Relaxed crystal structures

KHgP (P-6m2), relaxed in r2SCAN:
{"group": "P-6m2", "cell": {"a": 4.382, "c": 5.048}, "sites": [["K", "1a", 0, 0, 0], ["Hg", "1d", "1/3", "2/3", 0.5], ["P", "1f", "2/3", "1/3", 0.5]]}
